Relaxed structures: Pm-3m HoHg(111) on Fm-3m Cu(111)

3 cells of HoHg(111) on 13 of Cu(111), with [1-21] along [3-41]; the film is strained by +1.5% and +1.5% in the plane and −0.8% along its normal. The learned potential PET-MAD placed the film on the substrate, for up to three pairs of terminations. DFT then relaxed up to 6 Å on each side of the interface, with the rest of the substrate held and the rest of the film rigid, and the same atoms of each slab alone.

The interface (78 Cu, 18 Hg and 18 Ho atoms), relaxed in r2SCAN+rVV10:
114
Lattice="-2.5239 8.7432 0 -6.3098 -6.5574 0 0 0 38.4" pbc="T T F"
Cu -6.309 -3.648 7.407
Cu -3.785 -3.648 7.407
Cu -7.571 -1.462 7.407
Cu -5.047 -1.462 7.407
Cu -2.523 -1.462 7.407
Cu -6.309 0.724 7.407
Cu -3.785 0.724 7.407
Cu -1.261 0.724 7.407
Cu -7.571 2.909 7.407
Cu -5.047 2.909 7.407
Cu -2.523 2.909 7.407
Cu -3.785 5.095 7.407
Cu -2.523 7.281 7.407
Cu -6.31 -5.106 9.435
Cu -5.048 -2.92 9.435
Cu -6.31 -0.734 9.435
Cu -3.786 -0.734 9.435
Cu -1.262 -0.734 9.435
Cu -7.572 1.452 9.435
Cu -5.048 1.452 9.435
Cu -2.524 1.452 9.435
Cu -6.31 3.638 9.435
Cu -3.786 3.638 9.435
Cu -1.262 3.638 9.435
Cu -5.048 5.823 9.435
Cu -2.524 5.823 9.435
Cu -5.043 -4.369 11.468
Cu -6.305 -2.184 11.468
Cu -3.781 -2.184 11.468
Cu -7.567 0.002 11.468
Cu -5.043 0.002 11.468
Cu -2.519 0.002 11.468
Cu -8.829 2.188 11.468
Cu -6.305 2.188 11.468
Cu -3.781 2.188 11.468
Cu -1.257 2.188 11.468
Cu -5.043 4.374 11.468
Cu -2.519 4.374 11.468
Cu -3.781 6.559 11.468
Cu -6.3 -3.632 13.524
Cu -3.777 -3.634 13.522
Cu -7.574 -1.446 13.517
Cu -5.051 -1.448 13.522
Cu -2.52 -1.44 13.519
Cu -6.31 0.736 13.527
Cu -3.788 0.733 13.528
Cu -1.257 0.745 13.515
Cu -7.566 2.923 13.528
Cu -5.04 2.919 13.516
Cu -2.519 2.927 13.497
Cu -3.791 5.12 13.524
Cu -2.52 7.303 13.531
Cu -2.54 1.492 15.548
Cu -3.774 3.68 15.54
Cu -6.296 -5.069 15.568
Cu -5.03 -2.891 15.572
Cu -6.34 -0.717 15.569
Cu -3.801 -0.719 15.581
Cu -1.267 -0.667 15.566
Cu -7.578 1.482 15.601
Cu -5.052 1.467 15.569
Cu -6.28 3.648 15.566
Cu -1.263 3.653 15.551
Cu -5.062 5.878 15.58
Cu -2.539 5.862 15.57
Cu -4.918 -4.375 17.577
Cu -6.291 -2.218 17.614
Cu -5.122 -0.04 17.59
Cu -2.574 0.071 17.612
Cu -1.287 2.181 17.595
Cu -3.788 2.291 17.582
Cu -2.451 4.39 17.588
Cu -4.969 4.457 17.608
Cu -3.801 6.715 17.585
Cu -6.28 -6.483 17.683
Cu -7.596 0.035 17.677
Cu -6.273 2.192 17.681
Cu -3.777 -2.143 17.75
Hg -6.191 -4.076 19.771
Hg -4.237 0.978 19.766
Hg -3.353 5.472 19.768
Ho -6.558 -1.069 20.204
Ho -1.457 -0.22 20.21
Ho -5.793 3.669 20.201
Hg -3.753 -2.119 21.531
Hg -2.499 2.969 21.472
Hg -7.542 1.512 21.641
Ho -5.91 -4.276 22.654
Ho -4.516 0.823 22.651
Ho -3.323 5.809 22.653
Hg -6.641 -1.352 23.566
Hg -1.605 0.002 23.575
Hg -5.476 3.705 23.558
Ho -3.73 -2.133 24.648
Ho -7.516 1.51 24.648
Ho -2.468 2.967 24.648
Hg -5.833 -4.319 25.696
Hg -4.571 0.781 25.696
Hg -3.309 5.881 25.696
Ho -6.669 -1.405 26.765
Ho -1.622 0.052 26.765
Ho -5.407 3.695 26.765
Hg -3.727 -2.133 27.863
Hg -7.513 1.51 27.863
Hg -2.465 2.967 27.863
Ho -5.822 -4.316 28.948
Ho -4.56 0.784 28.948
Ho -3.298 5.884 28.948
Hg -6.67 -1.407 30.235
Hg -1.622 0.05 30.235
Hg -5.408 3.693 30.235
Ho -3.725 -2.133 30.903
Ho -7.511 1.51 30.903
Ho -2.463 2.967 30.903

The strained slab of Pm-3m HoHg(111) alone (18 Hg and 18 Ho atoms), relaxed in r2SCAN+rVV10:
36
Lattice="-2.5239 8.7432 0 -6.3098 -6.5574 0 0 0 25.6" pbc="T T F"
Hg -5.872 -4.3 7.257
Hg -4.61 0.801 7.257
Hg -3.347 5.902 7.257
Ho -6.71 -1.386 8.126
Ho -1.663 0.072 8.126
Ho -5.448 3.715 8.126
Hg -3.748 -2.118 9
Hg -7.534 1.525 8.999
Hg -2.486 2.982 8.999
Ho -5.835 -4.309 10.172
Ho -4.573 0.792 10.172
Ho -3.31 5.892 10.172
Hg -6.653 -1.399 11.227
Hg -1.605 0.058 11.227
Hg -5.391 3.702 11.227
Ho -3.713 -2.126 12.215
Ho -7.499 1.516 12.215
Ho -2.451 2.974 12.215
Hg -5.816 -4.312 13.263
Hg -4.554 0.788 13.263
Hg -3.292 5.888 13.263
Ho -6.653 -1.398 14.333
Ho -1.605 0.059 14.333
Ho -5.391 3.702 14.333
Hg -3.711 -2.126 15.431
Hg -7.497 1.517 15.431
Hg -2.449 2.974 15.431
Ho -5.805 -4.31 16.515
Ho -4.543 0.79 16.515
Ho -3.281 5.891 16.515
Hg -6.654 -1.401 17.803
Hg -1.606 0.057 17.803
Hg -5.391 3.7 17.803
Ho -3.708 -2.126 18.47
Ho -7.494 1.517 18.47
Ho -2.446 2.974 18.47

The interface (78 Cu, 18 Hg and 18 Ho atoms), relaxed in r2SCAN+rVV10:
114
Lattice="-2.5239 8.7432 0 -6.3098 -6.5574 0 0 0 38.4" pbc="T T F"
Cu -6.309 -3.648 7.467
Cu -3.785 -3.648 7.467
Cu -7.571 -1.462 7.467
Cu -5.047 -1.462 7.467
Cu -2.523 -1.462 7.467
Cu -6.309 0.724 7.467
Cu -3.785 0.724 7.467
Cu -1.261 0.724 7.467
Cu -7.571 2.909 7.467
Cu -5.047 2.909 7.467
Cu -2.523 2.909 7.467
Cu -3.785 5.095 7.467
Cu -2.523 7.281 7.467
Cu -6.31 -5.106 9.495
Cu -5.048 -2.92 9.495
Cu -6.31 -0.734 9.495
Cu -3.786 -0.734 9.495
Cu -1.262 -0.734 9.495
Cu -7.572 1.452 9.495
Cu -5.048 1.452 9.495
Cu -2.524 1.452 9.495
Cu -6.31 3.638 9.495
Cu -3.786 3.638 9.495
Cu -1.262 3.638 9.495
Cu -5.048 5.823 9.495
Cu -2.524 5.823 9.495
Cu -5.043 -4.369 11.527
Cu -6.305 -2.184 11.527
Cu -3.781 -2.184 11.527
Cu -7.567 0.002 11.527
Cu -5.043 0.002 11.527
Cu -2.519 0.002 11.527
Cu -8.829 2.188 11.527
Cu -6.305 2.188 11.527
Cu -3.781 2.188 11.527
Cu -1.257 2.188 11.527
Cu -5.043 4.374 11.527
Cu -2.519 4.374 11.527
Cu -3.781 6.559 11.527
Cu -6.302 -3.646 13.569
Cu -3.77 -3.636 13.601
Cu -2.541 -1.464 13.602
Cu -7.578 -1.446 13.583
Cu -5.067 -1.433 13.563
Cu -6.314 0.736 13.611
Cu -3.79 0.735 13.586
Cu -1.284 0.736 13.571
Cu -7.572 2.922 13.587
Cu -5.058 2.902 13.563
Cu -2.525 2.939 13.563
Cu -3.798 5.13 13.601
Cu -2.507 7.305 13.559
Cu -6.372 -5.117 15.613
Cu -5.045 -2.837 15.568
Cu -3.844 -0.737 15.619
Cu -1.237 -0.748 15.564
Cu -2.546 1.549 15.603
Cu -6.283 3.638 15.616
Cu -1.215 3.636 15.599
Cu -3.858 3.651 15.568
Cu -2.538 5.913 15.605
Cu -6.358 -0.7 15.692
Cu -5.051 1.447 15.675
Cu -7.564 1.497 15.687
Cu -5.061 5.845 15.813
Cu -5.049 -4.286 17.402
Cu -2.485 0.01 17.382
Cu -2.574 4.391 17.368
Cu -6.32 -6.511 17.741
Cu -3.759 2.21 17.747
Cu -6.34 -2.174 17.751
Cu -5.072 0.007 17.778
Cu -7.577 0.058 17.815
Cu -6.279 2.206 17.765
Cu -3.794 -2.167 17.925
Cu -1.266 2.205 17.99
Cu -5.04 4.396 17.964
Cu -3.799 6.594 17.956
Ho -4.944 -4.997 19.811
Ho -3.082 0.194 19.807
Ho -2.116 4.703 19.801
Hg -5.318 -1.99 20.293
Hg -4.511 2.899 20.333
Hg -2.831 7.734 20.311
Ho -6.326 0.674 21.337
Ho -5.065 5.812 21.356
Ho -1.24 2.154 21.745
Hg -3.4 -0.109 22.759
Hg -7.058 3.593 22.76
Hg -2.108 5.141 22.754
Ho -5.466 -2.215 23.475
Ho -4.199 2.873 23.457
Ho -2.941 7.977 23.468
Hg -6.295 0.688 24.669
Hg -1.247 2.145 24.669
Hg -5.033 5.788 24.669
Ho -3.35 -0.04 25.718
Ho -7.136 3.603 25.718
Ho -2.088 5.06 25.718
Hg -5.457 -2.226 26.767
Hg -4.195 2.874 26.767
Hg -2.933 7.974 26.767
Ho -6.291 0.69 27.821
Ho -1.243 2.147 27.821
Ho -5.029 5.79 27.821
Hg -3.35 -0.041 29.006
Hg -7.135 3.602 29.006
Hg -2.087 5.059 29.006
Ho -5.452 -2.23 29.91
Ho -4.19 2.871 29.91
Ho -2.928 7.971 29.91
Hg -6.297 0.687 30.815
Hg -1.249 2.144 30.815
Hg -5.035 5.787 30.815

The strained slab of Pm-3m HoHg(111) alone (18 Hg and 18 Ho atoms), relaxed in r2SCAN+rVV10:
36
Lattice="-2.5239 8.7432 0 -6.3098 -6.5574 0 0 0 25.6" pbc="T T F"
Ho -3.397 -0.031 7.359
Ho -7.209 3.605 7.356
Ho -2.14 5.04 7.358
Hg -5.493 -2.221 8.037
Hg -4.255 2.873 8.04
Hg -2.975 7.958 8.036
Ho -6.365 0.688 9.21
Ho -1.315 2.144 9.231
Ho -5.101 5.789 9.21
Hg -3.431 -0.044 10.333
Hg -7.205 3.602 10.331
Hg -2.165 5.068 10.332
Ho -5.52 -2.224 11.264
Ho -4.26 2.875 11.263
Ho -2.997 7.974 11.264
Hg -6.327 0.681 12.329
Hg -1.279 2.138 12.329
Hg -5.065 5.781 12.329
Ho -3.382 -0.048 13.378
Ho -7.168 3.595 13.378
Ho -2.12 5.052 13.378
Hg -5.488 -2.234 14.427
Hg -4.226 2.867 14.427
Hg -2.964 7.967 14.427
Ho -6.323 0.682 15.481
Ho -1.275 2.14 15.481
Ho -5.061 5.783 15.481
Hg -3.381 -0.049 16.666
Hg -7.167 3.594 16.666
Hg -2.119 5.052 16.666
Ho -5.483 -2.237 17.57
Ho -4.221 2.863 17.57
Ho -2.959 7.963 17.57
Hg -6.329 0.679 18.476
Hg -1.281 2.136 18.476
Hg -5.067 5.779 18.476
